Relaxed surfaces of CaAlSiFO4 (C2/c)

Miller indices refer to the conventional cell with roughly a = 6.4 Å, b = 8.5 Å, c = 6.9 Å, beta = 114.7°. A slab's termination, or an adsorbate's site, needn't be the most stable one. Unless it was free, the lattice is the bulk crystal's, which may come from another functional.

A (100) slab (8 Al, 8 Ca, 8 F, 32 O and 8 Si atoms), relaxed in r2SCAN:
64
Lattice="6.923 0 0 0 8.503 0 0 0 26.087" pbc="T T F"
O 4.297 0.68 7.655
O 0.835 7.823 7.655
O 6.423 2.514 8.097
O 2.961 5.989 8.097
Ca 1.895 1.216 8.416
F 1.749 3.651 8.412
F 5.211 4.852 8.412
Ca 5.357 7.287 8.416
Si 5.116 1.657 8.627
Si 1.654 6.846 8.627
Al 6.869 4.052 8.872
Al 3.407 4.451 8.872
O 3.984 2.756 9.171
O 0.523 5.747 9.171
O 5.671 0.659 9.818
O 2.209 7.844 9.818
O 6.644 3.649 10.574
O 3.182 4.854 10.574
O 1.587 1.734 10.918
O 5.048 6.769 10.918
Al 2.078 0.015 11.536
Al 5.54 8.488 11.536
F 3.809 0.602 11.579
Si 0.403 2.598 11.643
Ca 3.944 2.883 11.58
Ca 0.482 5.62 11.58
Si 3.864 5.905 11.643
F 0.348 7.901 11.579
O 6.093 1.687 12.217
O 2.631 6.816 12.217
O 1.004 3.623 12.762
O 4.465 4.881 12.762
O 1.862 0.629 13.325
O 5.324 7.874 13.325
O 3.696 2.565 13.87
O 0.235 5.938 13.87
Si 2.463 1.653 14.444
Si 5.925 6.85 14.444
Ca 5.846 1.368 14.507
F 5.98 3.65 14.508
F 2.518 4.853 14.508
Ca 2.384 7.135 14.507
Al 0.788 4.236 14.551
Al 4.249 4.267 14.551
O 1.28 2.517 15.169
O 4.741 5.986 15.169
O 3.145 0.603 15.513
O 6.607 7.9 15.513
O 4.118 3.593 16.269
O 0.657 4.91 16.269
O 5.805 1.496 16.916
O 2.343 7.007 16.916
Al 2.92 0.199 17.215
Al 6.382 8.304 17.215
Si 4.673 2.594 17.46
Si 1.212 5.909 17.46
F 1.117 0.601 17.675
Ca 0.971 3.035 17.671
Ca 4.432 5.468 17.671
F 4.579 7.902 17.675
O 3.366 1.738 17.99
O 6.828 6.765 17.99
O 5.492 3.572 18.432
O 2.031 4.931 18.432
